Relaxed structures from a DFT study of these cases:
- tetrakis(dimethylamido)hafnium adsorbed on a full inhibitor layer of 1,2,4-triazole (bound by triazole + OH* → C2H2N3* + H2O; 3.4 per nm²) on amorphous SiO2 with 4.1 OH per nm²
- the reaction [C2H2N3]* + Hf(NMe2)4 → NMe2* + [C2H2N3]Hf(NMe2)3 (Hf(NMe2)4 = tetrakis(dimethylamido)hafnium) at a full inhibitor layer of 1,2,4-triazole (bound by triazole + OH* → C2H2N3* + H2O; 3.4 per nm²) on amorphous SiO2 with 4.1 OH per nm²
- the reaction O-H* + Hf(NMe2)4 → O-Hf(NMe2)3* + HNMe2 (Hf(NMe2)4 = tetrakis(dimethylamido)hafnium) at a full inhibitor layer of 1,2,4-triazole (bound by triazole + OH* → C2H2N3* + H2O; 3.4 per nm²) on amorphous SiO2 with 4.1 OH per nm²
- tetrakis(dimethylamido)hafnium adsorbed on a full inhibitor layer of 1,2,4-triazole (bound by triazole + OH* → C2H2N3* + H2O; 3.4 per nm²), less one molecule per cell, on amorphous SiO2 with 4.1 OH per nm²
- the reaction O-H* + Hf(NMe2)4 → O-Hf(NMe2)3* + HNMe2 (Hf(NMe2)4 = tetrakis(dimethylamido)hafnium) at a full inhibitor layer of 1,2,4-triazole (bound by triazole + OH* → C2H2N3* + H2O; 3.4 per nm²), less one molecule per cell, on amorphous SiO2 with 4.1 OH per nm²
- the reaction [C2H2N3]* + Hf(NMe2)4 → NMe2* + [C2H2N3]Hf(NMe2)3 (Hf(NMe2)4 = tetrakis(dimethylamido)hafnium) at a full inhibitor layer of 1,2,4-triazole (bound by triazole + OH* → C2H2N3* + H2O; 3.4 per nm²), less one molecule per cell, on amorphous SiO2 with 4.1 OH per nm²

They can include metastable forms and reference structures, such as a clean host or a free molecule. Learned potentials proposed many of the starting structures, and made any amorphous part.

A slab (C18H41HfN19O55Si29), relaxed in r2SCAN+rVV10 with the first 34 atoms held:
163
Lattice="12.0481 0 0 -0.1842 12.0409 0 0 0 30" pbc="T T F"
H 6.495 8.504 6
H 1.397 2.37 6.221
H 5.891 4.253 6.189
H 11.44 11.547 6.236
O 0.269 11.591 6.618
O 0.771 2.226 6.933
O 8.161 3.645 7.092
H 10.633 4.226 7.212
Si 6.606 3.958 7.436
Si 6.571 8.685 7.449
Si 0.771 0.764 7.654
O 7.192 10.182 7.744
H 2.94 4.14 7.884
Si 9.444 3.98 8.027
O 5.941 2.668 8.148
O 7.549 7.546 8.092
O 5.076 8.57 8.086
O 2.237 0.405 8.21
O 6.488 5.182 8.481
O 9.145 0.083 8.704
O 11.695 0.874 8.784
O 9.067 5.368 8.81
O 3.884 10.753 8.875
O 9.703 2.679 8.951
Si 7.654 6.183 8.968
Si 7.948 10.878 9.001
Si 3.326 0.06 9.346
Si 10.2 1.178 9.301
Si 4.285 9.267 9.312
O 8.806 9.659 9.647
O 2.968 8.441 9.835
O 6.863 11.426 10.101
O 5.329 9.28 10.562
O 2.308 11.819 10.685
Si 2.998 4.301 9.335
O 2.995 5.895 9.488
O 4.473 1.163 9.662
Si 5.356 2.52 9.661
O 4.368 3.744 9.985
O 1.787 3.607 10.164
O 7.297 6.485 10.504
Si 2.86 7.032 10.596
O 6.536 2.648 10.775
O 10.337 1.093 10.907
Si 9.24 9.469 11.19
O 1.426 6.818 11.333
O 10.745 9.968 11.395
O 11.734 3.266 11.593
O 4.148 7.044 11.593
Si 1.303 3.319 11.688
O 9.03 7.969 11.737
Si 7.13 11.471 11.716
O 9.044 3.155 11.782
Si 10.456 2.347 11.943
Si 7.684 7.079 11.942
Si 4.992 8.404 11.934
Si 7.587 2.463 11.992
Si 2.016 0.302 12.135
O 7.891 0.878 12.072
O 8.242 10.378 12.069
O 1.982 1.934 12.22
O 0.327 11.832 12.323
O 6.444 7.974 12.519
O 1.7 4.584 12.66
Si 11.442 10.595 12.714
Si 1.188 6.127 12.784
O 5.967 11.187 12.819
O 8.061 5.889 12.945
O 4.009 9.256 12.895
O 2.767 11.621 13.243
O 0.274 9.355 13.267
O 10.746 1.786 13.431
O 11.712 6.124 13.385
O 7.048 2.844 13.475
O 10.275 11.212 13.669
O 1.922 7.182 13.798
Si 3.363 10.295 13.965
H 8.327 9.16 14.174
Si 1.137 8.525 14.35
Si 10.204 0.607 14.385
Si 5.905 11.375 14.449
Si 8.532 5.633 14.461
O 9.122 4.15 14.58
O 6.127 0.887 14.833
O 8.703 1.037 14.779
Si 7.355 1.938 14.801
Si 11.28 6.583 14.897
O 9.686 6.688 14.949
O 2.276 9.518 14.89
H 3.851 3.237 14.987
N 5.88 5.889 14.956
O 4.524 10.76 14.967
H 2.094 3.164 15.107
C 8.154 9.629 15.127
H 9.858 3.988 15.237
N 7.182 10.551 15.317
N 7.155 6.08 15.443
O 0.031 7.908 15.38
C 3.004 3.464 15.661
H 4.073 6.636 15.698
H 2.984 4.55 15.784
C 5.145 6.573 15.808
N 11.039 0.393 15.897
N -0.028 11.698 15.874
H 2.34 1.011 16.075
N 11.299 4.125 16.127
N 11.832 5.389 16.069
N 8.833 9.42 16.234
H 4.098 1.031 16.295
N 7.322 2.794 16.319
C 7.071 6.859 16.555
N 7.224 10.952 16.637
C 3.146 1.358 16.739
H 5.299 3.455 16.665
N 5.829 7.193 16.808
N 3.098 2.796 16.931
N 8.491 2.943 17.032
C 6.337 3.464 16.973
C 0.734 5.486 17.025
C 11.956 3.55 17.108
H 7.942 7.164 17.113
C 8.218 10.244 17.125
C 0.155 11.406 17.144
C 10.603 0.456 17.182
H 1.317 6.373 17.209
H 11.786 2.536 17.43
H 9.7 0.985 17.45
H 1.014 10.842 17.477
H 3.037 0.829 17.693
N 0.832 4.353 17.688
C 8.116 3.693 18.047
N 11.245 11.874 17.989
N 6.806 4.045 18.056
H 8.518 10.327 18.159
H 5.302 1.273 18.334
H 8.815 3.985 18.818
Hf 2.774 3.406 18.902
H 4.461 6.876 19.202
C 5.348 1.495 19.401
H 5.066 5.231 19.387
N 2.959 5.396 19.42
H 2.017 7.3 19.37
H 6.376 1.818 19.628
H 0.944 5.931 19.742
C 4.288 5.921 19.717
N 4.384 2.497 19.774
H 5.186 0.549 19.946
H 11.232 2.159 19.889
N 1.3 2.338 19.879
H 11.854 3.825 19.939
C 1.953 6.324 19.885
H 0.794 0.297 20.127
H 2.533 0.657 20.177
C -0.01 2.804 20.281
C 1.545 1.025 20.459
H 4.417 6.098 20.796
H 2.068 6.54 20.958
C 4.511 2.829 21.182
H 11.931 2.804 21.376
H 5.495 3.269 21.405
H 3.752 3.561 21.483
H 1.505 1.06 21.559
H 4.386 1.944 21.824

A slab (C18H41HfN19O55Si29), relaxed in r2SCAN+rVV10 with the first 34 atoms held:
163
Lattice="12.0481 0 0 -0.1842 12.0409 0 0 0 30" pbc="T T F"
H 6.495 8.504 6
H 1.397 2.37 6.221
H 5.891 4.253 6.189
H 11.44 11.547 6.236
O 0.269 11.591 6.618
O 0.771 2.226 6.933
O 8.161 3.645 7.092
H 10.633 4.226 7.212
Si 6.606 3.958 7.436
Si 6.571 8.685 7.449
Si 0.771 0.764 7.654
O 7.192 10.182 7.744
H 2.94 4.14 7.884
Si 9.444 3.98 8.027
O 5.941 2.668 8.148
O 7.549 7.546 8.092
O 5.076 8.57 8.086
O 2.237 0.405 8.21
O 6.488 5.182 8.481
O 9.145 0.083 8.704
O 11.695 0.874 8.784
O 9.067 5.368 8.81
O 3.884 10.753 8.875
O 9.703 2.679 8.951
Si 7.654 6.183 8.968
Si 7.948 10.878 9.001
Si 3.326 0.06 9.346
Si 10.2 1.178 9.301
Si 4.285 9.267 9.312
O 8.806 9.659 9.647
O 2.968 8.441 9.835
O 6.863 11.426 10.101
O 5.329 9.28 10.562
O 2.308 11.819 10.685
Si 3.002 4.304 9.336
O 2.999 5.898 9.489
O 4.472 1.164 9.662
Si 5.355 2.52 9.66
O 4.371 3.747 9.984
O 1.793 3.616 10.172
O 7.301 6.484 10.504
Si 2.858 7.033 10.599
O 6.534 2.643 10.776
O 10.334 1.096 10.907
Si 9.242 9.475 11.189
O 1.422 6.814 11.333
O 10.743 9.981 11.398
O 11.732 3.273 11.576
O 4.145 7.046 11.598
Si 1.301 3.323 11.69
O 9.04 7.974 11.735
Si 7.129 11.473 11.716
O 9.04 3.163 11.774
Si 10.454 2.359 11.931
Si 7.703 7.072 11.94
Si 5.001 8.4 11.936
Si 7.586 2.464 11.99
Si 2.015 0.303 12.135
O 7.894 0.879 12.077
O 8.237 10.376 12.067
O 1.98 1.937 12.222
O 0.323 11.842 12.32
O 6.454 7.96 12.518
O 1.681 4.585 12.677
Si 11.432 10.613 12.72
Si 1.169 6.13 12.786
O 5.964 11.192 12.817
O 8.121 5.878 12.924
O 4.025 9.25 12.907
O 2.764 11.613 13.237
O 0.253 9.369 13.284
O 10.742 1.814 13.423
O 11.695 6.131 13.398
O 7.053 2.852 13.473
O 10.259 11.239 13.661
O 1.904 7.188 13.796
Si 3.366 10.293 13.966
H 8.33 9.194 14.142
Si 10.208 0.637 14.38
Si 1.124 8.533 14.354
Si 5.9 11.384 14.448
Si 8.531 5.614 14.457
O 9.101 4.127 14.628
O 6.131 0.895 14.827
O 8.714 1.064 14.804
Si 7.355 1.95 14.803
N 5.87 5.819 14.763
Si 11.271 6.583 14.917
O 2.274 9.515 14.888
O 9.675 6.66 14.988
O 4.52 10.773 14.969
C 8.165 9.653 15.101
H 4.007 6.648 15.222
H 9.843 3.993 15.287
N 7.185 10.562 15.309
N 7.094 6.062 15.351
C 5.063 6.599 15.449
O 0.024 7.912 15.389
H 2.15 1.752 15.678
H 3.86 2.145 15.697
N 0.049 11.774 15.774
N 11.096 0.433 15.862
H 2.673 3.413 16.021
N 11.848 5.386 16.077
C 2.905 2.361 16.205
N 11.277 4.143 16.172
N 8.859 9.443 16.198
N 7.266 2.803 16.323
C 6.91 6.971 16.346
N 5.652 7.334 16.432
H 5.254 3.515 16.537
N 7.236 10.953 16.631
C 6.25 3.451 16.947
C 0.844 5.431 16.936
H 7.725 7.335 16.95
C 0.254 11.395 17.019
N 8.386 2.893 17.119
C -0.045 3.527 17.075
H 1.466 6.301 17.074
C 8.244 10.253 17.103
H 2.985 12.037 17.112
C 10.675 0.392 17.153
H 1.126 10.827 17.301
H 11.811 2.52 17.407
H 4.692 0.795 17.473
H 9.762 0.878 17.469
H 3.64 5.398 17.488
N 2.977 2.05 17.621
N 0.972 4.281 17.565
C 3.629 0.754 17.764
N 11.342 11.773 17.904
C 7.953 3.59 18.149
N 6.648 3.963 18.09
H 8.555 10.33 18.133
H 3.35 6.88 18.43
C 3.788 5.865 18.469
H 4.87 5.997 18.589
H 3.575 0.399 18.794
H 8.602 3.828 18.979
Hf 2.41 3.185 19.304
N 3.224 5.05 19.511
H 10.811 1.956 19.805
H 5.204 2.719 19.767
H 0.213 0.974 20.035
H 11.009 4.447 20.033
N 0.546 3.043 20.174
C 11.761 1.885 20.368
H 5.257 1.097 20.485
H 0.529 5.12 20.509
C 4.869 2.12 20.62
C 11.928 4.246 20.617
N 3.425 2.144 20.737
C 3.529 5.581 20.823
H 4.614 5.674 20.982
H 3.09 6.58 20.968
H 11.484 1.757 21.426
H 5.353 2.535 21.519
H 3.135 4.927 21.605
H 11.623 4.181 21.672
H 3.259 0.342 21.832
C 2.979 1.406 21.893
H 1.896 1.469 21.993
H 3.429 1.797 22.82

A slab (C10H17N15O55Si29), relaxed in r2SCAN+rVV10 with the first 34 atoms held:
126
Lattice="12.0481 0 0 -0.1842 12.0409 0 0 0 27.5" pbc="T T F"
H 6.495 8.504 6
H 1.397 2.37 6.221
H 5.891 4.253 6.189
H 11.44 11.547 6.235
O 0.269 11.591 6.618
O 0.771 2.226 6.933
O 8.161 3.645 7.092
H 10.633 4.226 7.212
Si 6.606 3.958 7.436
Si 6.571 8.685 7.449
Si 0.771 0.764 7.654
O 7.192 10.182 7.743
H 2.94 4.14 7.884
Si 9.444 3.98 8.027
O 5.941 2.668 8.148
O 7.549 7.546 8.092
O 5.076 8.57 8.086
O 2.237 0.405 8.21
O 6.488 5.182 8.481
O 9.145 0.083 8.704
O 11.695 0.874 8.784
O 9.067 5.368 8.81
O 3.884 10.753 8.875
O 9.703 2.679 8.951
Si 7.654 6.183 8.968
Si 7.948 10.878 9
Si 3.326 0.06 9.347
Si 10.2 1.178 9.301
Si 4.285 9.267 9.312
O 8.806 9.659 9.647
O 2.968 8.441 9.835
O 6.863 11.426 10.101
O 5.329 9.28 10.562
O 2.308 11.819 10.685
Si 3.003 4.306 9.333
O 3.002 5.9 9.483
O 4.471 1.164 9.662
Si 5.353 2.521 9.657
O 4.37 3.747 9.984
O 1.791 3.619 10.164
O 7.308 6.474 10.51
Si 2.857 7.032 10.595
O 6.536 2.647 10.767
O 10.329 1.094 10.907
Si 9.23 9.474 11.196
O 1.418 6.814 11.323
O 10.726 9.991 11.419
O 11.732 3.273 11.564
O 4.142 7.045 11.595
Si 1.3 3.327 11.683
O 9.027 7.973 11.744
Si 7.126 11.478 11.714
O 9.042 3.17 11.761
Si 10.453 2.362 11.923
Si 4.994 8.401 11.934
Si 7.589 2.473 11.98
Si 7.691 7.066 11.951
Si 2.007 0.309 12.13
O 7.886 0.886 12.08
O 8.235 10.385 12.076
O 1.982 1.942 12.215
O 0.31 11.86 12.308
O 6.444 7.96 12.518
O 1.68 4.588 12.667
Si 11.43 10.628 12.728
Si 1.167 6.134 12.778
O 5.952 11.191 12.802
O 4.017 9.254 12.901
O 8.077 5.881 12.961
O 2.751 11.616 13.235
O 0.278 9.396 13.271
O 10.738 1.821 13.415
O 11.693 6.138 13.382
O 7.059 2.876 13.459
O 10.295 11.248 13.724
O 1.905 7.195 13.783
Si 3.359 10.296 13.96
H 8.221 9.094 14.172
Si 1.128 8.538 14.341
Si 10.211 0.664 14.399
Si 5.894 11.395 14.43
Si 8.528 5.618 14.485
O 9.121 4.137 14.654
O 6.122 0.909 14.79
O 8.709 1.084 14.805
Si 7.348 1.965 14.785
N 5.867 5.843 14.916
Si 11.272 6.588 14.904
O 2.275 9.519 14.889
O 9.675 6.678 14.972
O 4.516 10.783 14.96
C 8.095 9.598 15.115
H 9.845 4.015 15.337
N 7.182 10.581 15.296
N 7.125 6.041 15.443
O 0.011 7.932 15.361
H 4.023 6.494 15.65
C 5.094 6.463 15.783
N 0.296 0.023 15.876
N 11.08 0.565 15.901
N 11.859 5.425 16.079
N 8.784 9.382 16.213
N 7.181 2.814 16.295
N 11.278 4.198 16.267
H 5.101 3.306 16.418
C 6.994 6.765 16.587
N 7.275 11.017 16.602
N 5.736 7.051 16.828
C 6.07 3.316 16.893
C 0.842 5.531 16.956
H 1.456 6.415 17.026
C 8.239 10.268 17.09
C 10.662 0.623 17.19
N 8.24 2.973 17.155
C -0.051 3.665 17.237
H 7.844 7.072 17.176
C 0.363 11.863 17.154
H 9.699 1.031 17.46
H 1.3 11.444 17.488
H 11.786 2.689 17.642
N 0.958 4.448 17.688
N 11.592 0.175 18.005
N 6.348 3.802 18.079
H 8.565 10.364 18.115
C 7.682 3.563 18.192
H 8.258 3.823 19.067

A slab (C10H17N15O55Si29), relaxed in r2SCAN+rVV10 with the first 34 atoms held:
126
Lattice="12.0481 0 0 -0.1842 12.0409 0 0 0 27.5" pbc="T T F"
H 6.495 8.504 6
H 1.397 2.37 6.221
H 5.891 4.253 6.189
H 11.44 11.547 6.235
O 0.269 11.591 6.618
O 0.771 2.226 6.933
O 8.161 3.645 7.092
H 10.633 4.226 7.212
Si 6.606 3.958 7.436
Si 6.571 8.685 7.449
Si 0.771 0.764 7.654
O 7.192 10.182 7.743
H 2.94 4.14 7.884
Si 9.444 3.98 8.027
O 5.941 2.668 8.148
O 7.549 7.546 8.092
O 5.076 8.57 8.086
O 2.237 0.405 8.21
O 6.488 5.182 8.481
O 9.145 0.083 8.704
O 11.695 0.874 8.784
O 9.067 5.368 8.81
O 3.884 10.753 8.875
O 9.703 2.679 8.951
Si 7.654 6.183 8.968
Si 7.948 10.878 9
Si 3.326 0.06 9.347
Si 10.2 1.178 9.301
Si 4.285 9.267 9.312
O 8.806 9.659 9.647
O 2.968 8.441 9.835
O 6.863 11.426 10.101
O 5.329 9.28 10.562
O 2.308 11.819 10.685
Si 3.026 4.286 9.323
O 3.054 5.884 9.433
O 4.481 1.157 9.662
Si 5.373 2.509 9.677
O 4.389 3.738 9.998
O 1.805 3.58 10.121
O 7.33 6.408 10.539
Si 2.861 7.008 10.542
O 6.521 2.614 10.847
O 10.305 1.088 10.906
O 1.407 6.766 11.208
Si 9.185 9.443 11.21
O 10.675 9.969 11.433
O 11.73 3.251 11.523
Si 1.301 3.299 11.64
O 4.128 7.024 11.568
O 9.001 7.937 11.737
Si 7.101 11.46 11.715
O 9.034 3.153 11.821
Si 10.458 2.348 11.924
Si 4.955 8.392 11.905
Si 7.663 7.043 11.987
Si 1.964 0.29 12.115
O 7.898 0.843 12.129
Si 7.596 2.43 12.057
O 8.165 10.33 12.1
O 1.959 1.918 12.203
O 0.27 11.831 12.235
O 6.405 7.983 12.47
O 1.716 4.563 12.588
Si 1.175 6.098 12.669
Si 11.415 10.603 12.717
O 5.858 11.236 12.75
O 3.989 9.229 12.901
O 7.887 6.005 13.182
O 11.69 6.073 13.201
O 2.668 11.566 13.229
H 5.438 4.951 13.319
O 0.25 9.375 13.276
O 10.758 1.821 13.414
O 7.136 2.793 13.587
O 1.892 7.173 13.659
O 10.33 11.244 13.743
Si 3.257 10.244 13.944
C 5.218 5.364 14.29
Si 1.08 8.439 14.305
Si 10.301 0.657 14.435
Si 5.807 11.303 14.382
Si 11.189 6.432 14.717
Si 7.983 6.262 14.842
O 9.652 6.693 14.779
O 6.272 0.719 14.911
O 8.83 1.098 14.916
Si 7.418 1.861 14.904
N 4.054 5.259 14.92
H 5.644 8.384 14.901
O 2.221 9.427 14.882
O 4.41 10.774 14.938
N 6.119 6.056 15.014
C 6.621 8.797 15.061
N 6.903 10.097 15.087
H 1.676 4.611 15.287
O -0.026 7.746 15.268
N 7.729 8.096 15.273
N 8.236 10.269 15.376
C 8.695 9.057 15.481
N 0.552 0.219 15.693
N 11.667 5.087 15.74
H 9.72 8.828 15.713
N 11.294 0.621 15.852
C 0.806 4.45 15.915
O 8.185 5.087 15.926
C 4.294 5.934 16.074
N 5.515 6.423 16.184
H 9.088 4.94 16.29
N 7.186 2.627 16.434
H 5.175 3.369 16.399
N 10.813 4.664 16.729
C 0.976 0.134 16.938
N 0.758 3.637 16.949
H 3.561 6.055 16.858
C 6.089 3.228 16.96
C 11.032 0.72 17.179
H 1.808 11.895 17.171
N 8.17 2.604 17.394
C 11.542 3.804 17.411
H 10.062 1.028 17.545
N 0.049 0.424 17.888
N 6.3 3.593 18.201
H 11.149 3.282 18.268
C 7.581 3.196 18.414
H 8.093 3.338 19.352

A slab (C18H41HfN19O55Si29), relaxed in r2SCAN+rVV10 with the first 34 atoms held:
163
Lattice="12.0481 0 0 -0.1842 12.0409 0 0 0 30" pbc="T T F"
H 6.495 8.504 6
H 1.397 2.37 6.221
H 5.891 4.253 6.189
H 11.44 11.547 6.235
O 0.269 11.591 6.618
O 0.771 2.226 6.933
O 8.161 3.645 7.092
H 10.633 4.226 7.212
Si 6.606 3.958 7.436
Si 6.571 8.685 7.449
Si 0.771 0.764 7.654
O 7.192 10.182 7.744
H 2.94 4.14 7.884
Si 9.444 3.98 8.027
O 5.941 2.668 8.148
O 7.549 7.546 8.092
O 5.076 8.57 8.086
O 2.237 0.405 8.21
O 6.488 5.182 8.481
O 9.145 0.083 8.704
O 11.695 0.874 8.784
O 9.067 5.368 8.81
O 3.884 10.753 8.875
O 9.703 2.679 8.951
Si 7.654 6.183 8.968
Si 7.948 10.878 9.001
Si 3.326 0.06 9.346
Si 10.2 1.178 9.301
Si 4.285 9.267 9.312
O 8.806 9.659 9.647
O 2.968 8.441 9.835
O 6.863 11.426 10.101
O 5.329 9.28 10.562
O 2.308 11.819 10.685
Si 3.016 4.286 9.319
O 3.001 5.878 9.474
O 4.475 1.163 9.662
Si 5.363 2.515 9.668
O 4.384 3.748 9.994
O 1.798 3.529 10.073
O 7.354 6.404 10.556
Si 2.838 7.024 10.568
O 6.52 2.634 10.824
O 10.293 1.074 10.904
O 1.381 6.814 11.247
Si 9.19 9.442 11.206
O 10.686 9.96 11.415
O 11.721 3.246 11.477
Si 1.29 3.287 11.591
O 4.115 7.041 11.58
Si 7.093 11.451 11.726
O 9.039 3.158 11.784
O 9.006 7.942 11.754
Si 10.456 2.347 11.899
Si 4.958 8.405 11.918
Si 7.601 2.438 12.014
Si 7.671 7.044 12.021
Si 1.957 0.296 12.105
O 7.876 0.852 12.123
O 8.195 10.355 12.083
O 1.948 1.924 12.196
O 0.26 11.843 12.182
O 1.702 4.563 12.515
O 6.4 7.981 12.482
Si 1.152 6.086 12.682
Si 11.44 10.6 12.682
O 5.882 11.206 12.785
O 3.979 9.242 12.904
H 5.48 5.139 12.952
O 7.912 6.032 13.245
O 0.285 9.375 13.229
O 2.633 11.568 13.23
O 11.68 5.99 13.253
O 10.768 1.829 13.388
O 7.16 2.82 13.549
O 1.86 7.145 13.701
O 10.405 11.244 13.755
C 5.169 5.403 13.949
Si 3.246 10.257 13.943
Si 1.057 8.439 14.299
Si 10.342 0.656 14.415
N 3.953 5.153 14.449
Si 5.831 11.254 14.437
H 1.183 3.905 14.672
Si 7.446 1.814 14.799
N 5.973 6.013 14.822
Si 11.199 6.376 14.774
H 9.715 8.925 14.801
O 6.263 0.743 14.87
O 8.871 1.104 14.895
Si 7.947 6.421 14.916
O 9.65 6.474 14.902
O 2.209 9.42 14.876
O 4.369 10.824 14.942
C 8.678 9.151 14.986
N 7.738 8.165 15.145
N 8.243 10.354 15.099
O -0.104 7.782 15.23
H 5.637 8.465 15.233
N 6.847 10.211 15.328
N 0.638 0.342 15.606
C 0.807 4.194 15.64
C 6.573 8.829 15.65
C 4.04 5.659 15.686
N 11.378 0.717 15.811
N 11.901 5.144 15.822
N 5.239 6.165 15.968
H 5.371 3.573 16.205
N 7.312 2.704 16.305
H 3.237 5.647 16.409
O 7.831 5.797 16.41
C 1.155 0.437 16.814
C 6.292 3.435 16.753
N 1.217 3.707 16.791
H 2.196 0.218 16.998
H 4.315 8.647 17.038
C 11.214 0.997 17.127
H 11.713 9.811 17.083
N 8.332 2.736 17.227
N 11.69 5.281 17.171
H 1.821 8.601 17.18
N 6.424 8.612 17.178
H 5.065 10.24 17.302
H 10.268 1.335 17.522
H 8.461 8.949 17.619
C 5.11 9.178 17.561
C 0.47 4.398 17.692
H 7.449 10.412 17.673
N 0.291 0.828 17.787
N 6.596 3.981 17.922
Hf 6.547 6.321 17.903
C 7.489 9.344 17.904
H 9.513 6.868 18.023
H 11.775 7.497 17.98
C 11.577 9.523 18.141
C 7.858 3.513 18.164
C 1.575 8.279 18.206
H 3.95 4.362 18.263
H 10.506 9.48 18.345
H 1.999 7.286 18.363
N 0.155 8.263 18.491
H 4.963 9.073 18.632
H 0.536 4.24 18.758
H -0.05 10.325 18.751
H 2.078 8.973 18.887
H 8.425 3.786 19.039
N 4.843 6.105 19.044
H 7.355 9.193 18.974
C 3.845 5.059 19.094
H 2.823 5.463 19.06
C 9.344 6.774 19.097
N 7.95 6.471 19.38
H 10.007 5.973 19.452
H 9.668 7.697 19.597
H 3.926 4.478 20.026
C 4.651 7.027 20.149
H 3.72 7.604 20.054
H 5.48 7.742 20.224
C 7.775 6.241 20.801
H 6.772 5.882 21.022
H 4.606 6.496 21.112
H 8.49 5.486 21.161
H 7.96 7.15 21.393

A slab (C16H34HfN18O55Si29), relaxed in r2SCAN+rVV10 with the first 34 atoms held:
153
Lattice="12.0481 0 0 -0.1842 12.0409 0 0 0 30" pbc="T T F"
H 6.495 8.504 6
H 1.397 2.37 6.221
H 5.891 4.253 6.189
H 11.44 11.547 6.235
O 0.269 11.591 6.618
O 0.771 2.226 6.933
O 8.161 3.645 7.092
H 10.633 4.226 7.212
Si 6.606 3.958 7.436
Si 6.571 8.685 7.449
Si 0.771 0.764 7.654
O 7.192 10.182 7.744
H 2.94 4.14 7.884
Si 9.444 3.98 8.027
O 5.941 2.668 8.148
O 7.549 7.546 8.092
O 5.076 8.57 8.086
O 2.237 0.405 8.21
O 6.488 5.182 8.481
O 9.145 0.083 8.704
O 11.695 0.874 8.784
O 9.067 5.368 8.81
O 3.884 10.753 8.875
O 9.703 2.679 8.951
Si 7.654 6.183 8.968
Si 7.948 10.878 9.001
Si 3.326 0.06 9.346
Si 10.2 1.178 9.301
Si 4.285 9.267 9.312
O 8.806 9.659 9.647
O 2.968 8.441 9.835
O 6.863 11.426 10.101
O 5.329 9.28 10.562
O 2.308 11.819 10.685
Si 3.013 4.283 9.32
O 2.993 5.875 9.476
O 4.475 1.164 9.662
Si 5.362 2.516 9.667
O 4.384 3.749 9.994
O 1.8 3.519 10.077
O 7.354 6.402 10.556
Si 2.836 7.023 10.568
O 6.523 2.635 10.818
O 10.295 1.073 10.905
O 1.378 6.818 11.248
Si 9.196 9.442 11.204
O 10.697 9.947 11.414
O 11.724 3.24 11.487
Si 1.292 3.282 11.598
O 4.116 7.038 11.576
O 9.008 7.943 11.749
Si 7.095 11.451 11.724
O 9.041 3.155 11.789
Si 10.458 2.341 11.907
Si 4.958 8.403 11.917
Si 7.6 2.44 12.012
Si 7.675 7.045 12.018
Si 1.96 0.289 12.11
O 7.872 0.854 12.127
O 8.198 10.356 12.078
O 1.949 1.918 12.204
O 0.266 11.83 12.195
O 1.705 4.566 12.511
O 6.401 7.979 12.479
Si 1.154 6.09 12.685
Si 11.436 10.593 12.691
O 5.88 11.204 12.777
H 5.512 5.132 12.94
O 3.977 9.234 12.906
O 7.929 6.037 13.242
O 2.633 11.557 13.236
O 11.689 5.992 13.272
O 0.261 9.366 13.27
O 10.765 1.823 13.399
O 7.146 2.831 13.541
O 1.866 7.149 13.698
O 10.374 11.247 13.724
C 5.19 5.41 13.93
Si 3.246 10.245 13.951
Si 1.057 8.429 14.322
Si 10.314 0.646 14.412
N 3.967 5.172 14.417
Si 5.83 11.259 14.428
H 1.324 4.03 14.683
Si 7.424 1.827 14.794
N 5.984 6.03 14.803
Si 11.208 6.357 14.8
H 9.724 8.933 14.767
O 6.244 0.752 14.855
O 8.851 1.123 14.893
Si 7.958 6.433 14.909
O 9.659 6.482 14.912
O 2.215 9.408 14.895
O 4.375 10.814 14.942
C 8.688 9.163 14.96
N 7.75 8.179 15.129
N 8.255 10.367 15.073
H 5.649 8.483 15.241
O -0.074 7.747 15.272
N 6.862 10.227 15.312
C 0.831 4.187 15.63
C 4.04 5.696 15.646
C 6.591 8.847 15.643
N 0.534 0.103 15.683
N 11.322 0.636 15.828
N 11.863 5.071 15.815
N 5.238 6.2 15.939
H 5.347 3.611 16.176
N 7.275 2.716 16.301
H 3.225 5.699 16.354
O 7.824 5.814 16.405
C 6.26 3.462 16.736
N 1.139 3.574 16.753
C 0.999 0.13 16.915
C 11.129 0.93 17.138
N 11.503 5.034 17.139
H 4.35 8.71 17.085
H 1.81 11.823 17.146
N 8.283 2.734 17.236
N 6.462 8.641 17.174
H 5.137 10.295 17.28
H 10.21 1.374 17.489
C 0.266 4.125 17.639
H 8.513 8.953 17.598
C 5.168 9.242 17.57
H 7.518 10.429 17.639
N 0.142 0.62 17.85
N 6.555 4.003 17.91
Hf 6.541 6.346 17.888
C 7.547 9.364 17.883
H 9.528 6.804 18.001
C 7.808 3.517 18.168
H 3.89 4.468 18.2
H 5.05 9.176 18.648
H 0.227 3.836 18.679
H 2.751 5.713 18.733
C 3.719 5.236 18.954
N 4.802 6.194 18.992
H 7.417 9.227 18.955
H 8.367 3.781 19.05
C 9.344 6.788 19.075
N 7.943 6.521 19.365
H 9.99 6.004 19.493
H 9.669 7.744 19.512
H 3.607 4.725 19.922
H 3.687 7.757 19.908
C 4.582 7.137 20.072
H 5.435 7.813 20.198
C 7.751 6.37 20.795
H 6.736 6.048 21.025
H 4.444 6.62 21.034
H 8.442 5.617 21.201
H 7.953 7.305 21.34
